Triclinic CsAlC2S5O from first principles

CsAlC2S5O was modelled from CsAlC2O6 (R-3; itself a constructed crystal) by replacing 83.3% of the O by S in an ordered pattern.

How was it computed?
Structure relaxed by HSE06 in our DFT code. Relaxed separately: r2SCAN (our DFT code) and the machine-learned potential SevenNet-0.

Computing times, on virtual CPUs of a shared AMD EPYC server
Method | k-points | One run
HSE06 (our DFT code) | 3×3×3 | 92 s on 1 CPU
r2SCAN (our DFT code) | 6×6×6 | 3.5 min on 1 CPU
mBJ (VASP) | 6×6×6 | not given
SevenNet-0 | n/a | under 1 s on 1 CPU
One run is the wall time to compute the 10-atom cell from scratch, at fixed geometry with those k-points, plus any analysis of its bands, orbitals and charges, which differs between methods. Semilocal runs correct the energies, forces and stresses of HSE06 (our DFT code) for a coarse k-mesh, and a single run's time leaves them out.

The formation energy's elemental references include diamond-cubic C and the S8 molecule. The HSE06 k-mesh is coarse, which can put its gap about 0.05 eV off.

Where are the atoms?
{"space_group": "P1 (No. 1)", "abc_angstrom": [5.493, 5.573, 8.573], "angles": [71.38, 78.98, 63.14], "sites": [["C", "1a", 0.8044, 0.7285, 0.6602], ["C", "1a", 0.1972, 0.2306, 0.3414], ["S", "1a", 0.5406, 0.0352, 0.6939], ["S", "1a", 0.4864, 0.9429, 0.3162], ["O", "1a", 0.7587, 0.545, 0.6304], ["S", "1a", 0.2182, 0.5311, 0.3289], ["S", "1a", 0.1288, 0.6769, 0.6959], ["S", "1a", 0.8888, 0.2266, 0.352], ["Al", "1a", 0.5269, 0.501, 0.508], ["Cs", "1a", 0.95, 0.0821, 0.9732]]}

What does the calculation predict?
Property | Method and value
Band gap (eV) | HSE06 gives 1.85, r2SCAN gives 1.24
Formation energy (eV/atom) | HSE06 gives −0.528, r2SCAN gives −0.619, SevenNet-0 gives −0.539
Volume per atom (Å³) | HSE06 gives 22.15, r2SCAN gives 22.01, SevenNet-0 gives 22.89
Bulk modulus (GPa) | SevenNet-0 gives 22

In HSE06 the gap is indirect.

What is known of its stability?
At 0 K, HSE06 finds no imaginary vibration at the zone centre. Its HSE06 energy of mixing from CsAlC2O6 and CsAlC2S6 in the R-3 structure is +42 meV/atom.